Relaxed structures: Cu(111) on Sn-ended Zr2SnC(0001) (211 MAX structure)

The metal film is strained to fit the substrate, and the learned potential PET-MAD placed it. DFT then relaxed the substrate's upper half and the film's two nearest planes, with the rest of the film rigid.

The substrate's slab alone (8 C, 8 Sn and 16 Zr atoms), relaxed in r2SCAN+rVV10:
32
Lattice="-3.3655 -5.8292 0 6.731 0 0 0 0 31.7048" pbc="T T F"
Zr -0.002 -3.882 5.5
Zr 3.364 -3.882 5.5
Zr 1.681 -0.967 5.5
Zr 5.047 -0.967 5.5
C -0.002 -5.825 6.723
C 3.364 -5.825 6.723
C 1.681 -2.91 6.723
C 5.047 -2.91 6.723
Zr -1.684 -4.854 7.977
Zr 1.681 -4.854 7.977
Zr -0.002 -1.939 7.977
Zr 3.364 -1.939 7.977
Sn 0 -3.886 10.399
Sn 3.366 -3.886 10.399
Sn 1.683 -0.972 10.399
Sn 5.048 -0.972 10.399
Zr -1.676 -4.854 12.802
Zr 1.688 -4.853 12.803
Zr 0.006 -1.939 12.802
Zr 3.371 -1.939 12.804
C -3.359 -5.822 14.049
C -1.67 -2.911 14.049
C 0.005 -5.824 14.056
C 1.691 -2.91 14.054
Zr 0.015 -3.883 15.299
Zr 3.383 -3.874 15.294
Zr 1.68 -0.966 15.295
Zr 5.058 -0.969 15.291
Sn -1.624 -4.907 17.875
Sn 1.779 -4.828 17.858
Sn -0.119 -1.976 17.912
Sn 3.333 -1.917 17.861

The substrate's slab alone (8 C, 8 Sn and 16 Zr atoms), relaxed in r2SCAN+rVV10:
32
Lattice="-3.3655 -5.8292 0 6.731 0 0 0 0 31.7048" pbc="T T F"
Zr -0.002 -3.882 5.5
Zr 3.364 -3.882 5.5
Zr 1.681 -0.967 5.5
Zr 5.047 -0.967 5.5
C -0.002 -5.825 6.723
C 3.364 -5.825 6.723
C 1.681 -2.91 6.723
C 5.047 -2.91 6.723
Zr -1.684 -4.854 7.977
Zr 1.681 -4.854 7.977
Zr -0.002 -1.939 7.977
Zr 3.364 -1.939 7.977
Sn 0 -3.886 10.399
Sn 3.366 -3.886 10.399
Sn 1.683 -0.972 10.399
Sn 5.048 -0.972 10.399
Zr -1.683 -4.858 12.805
Zr 1.683 -4.858 12.805
Zr 0 -1.943 12.805
Zr 3.365 -1.943 12.805
C -1.683 -2.915 14.052
C 1.683 -2.915 14.052
C 0 0 14.052
C 3.365 0 14.052
Zr 0 -3.886 15.295
Zr 3.366 -3.886 15.295
Zr 1.683 -0.971 15.295
Zr 5.048 -0.971 15.295
Sn -1.683 -4.859 17.868
Sn 1.683 -4.859 17.868
Sn 0 -1.944 17.868
Sn 3.365 -1.944 17.868

The strained film alone (28 Cu atoms), relaxed in r2SCAN+rVV10:
28
Lattice="-3.3655 -5.8292 0 6.731 0 0 0 0 31.7048" pbc="T T F"
Cu 1.838 -5.636 20.132
Cu -2.489 -4.804 20.132
Cu -0.086 -3.971 20.132
Cu 2.318 -3.138 20.132
Cu 4.722 -2.305 20.132
Cu 0.395 -1.473 20.132
Cu 2.799 -0.64 20.132
Cu 0.395 -5.358 22.158
Cu 2.799 -4.525 22.158
Cu -1.528 -3.692 22.158
Cu 0.876 -2.86 22.158
Cu 3.28 -2.027 22.158
Cu 5.684 -1.194 22.158
Cu 1.357 -0.361 22.158
Cu -1.048 -5.078 24.195
Cu 1.356 -4.245 24.195
Cu 3.76 -3.413 24.195
Cu -0.568 -2.58 24.195
Cu 1.836 -1.747 24.195
Cu 4.24 -0.914 24.195
Cu 6.644 -0.082 24.195
Cu 1.836 -5.633 26.251
Cu -2.491 -4.801 26.251
Cu -0.087 -3.968 26.251
Cu 2.317 -3.135 26.251
Cu 4.721 -2.302 26.251
Cu 0.394 -1.47 26.251
Cu 2.798 -0.637 26.251
